Relaxed crystal structures

AgGa (Pnma), relaxed in r2SCAN:
{"group": "Pnma", "cell": {"a": 6.555, "b": 3.063, "c": 6.955}, "sites": [["Ag", "4c", 0.0113, 0.25, 0.1773], ["Ga", "4c", 0.1694, 0.25, 0.5444]]}

AgZn (Pnma), relaxed in r2SCAN:
{"group": "Pnma", "cell": {"a": 5.047, "b": 4.498, "c": 5.491}, "sites": [["Ag", "4c", 0.1087, 0.25, 0.1269], ["Zn", "4c", 0.0812, 0.25, 0.6252]]}

AgHg (Pnma), relaxed in r2SCAN:
{"group": "Pnma", "cell": {"a": 5.538, "b": 4.781, "c": 5.99}, "sites": [["Ag", "4c", 0.0681, 0.25, 0.1347], ["Hg", "4c", 0.1172, 0.25, 0.6298]]}

CdZn (Pnma), relaxed in r2SCAN:
{"group": "Pnma", "cell": {"a": 4.835, "b": 5.518, "c": 5.57}, "sites": [["Cd", "4c", 0.0893, 0.25, 0.1178], ["Zn", "4c", 0.0828, 0.25, 0.6286]]}

AgCd (Pnma), relaxed in r2SCAN:
{"group": "Pnma", "cell": {"a": 5.246, "b": 4.829, "c": 5.919}, "sites": [["Ag", "4c", 0.0843, 0.25, 0.1264], ["Cd", "4c", 0.0945, 0.25, 0.6242]]}

LiAg (Pnma), relaxed in r2SCAN:
{"group": "Pnma", "cell": {"a": 4.968, "b": 4.621, "c": 5.63}, "sites": [["Ag", "4c", 0.0782, 0.25, 0.1283], ["Li", "4c", 0.0922, 0.25, 0.6244]]}

ZnGa (Pnma), relaxed in r2SCAN:
{"group": "Pnma", "cell": {"a": 4.35, "b": 5.124, "c": 5.964}, "sites": [["Ga", "4c", 0.119, 0.25, 0.1135], ["Zn", "4c", 0.1173, 0.25, 0.636]]}

CuZn (Pnma), relaxed in r2SCAN:
{"group": "Pnma", "cell": {"a": 4.563, "b": 4.236, "c": 5.146}, "sites": [["Cu", "4c", 0.0873, 0.25, 0.1259], ["Zn", "4c", 0.0951, 0.25, 0.6241]]}
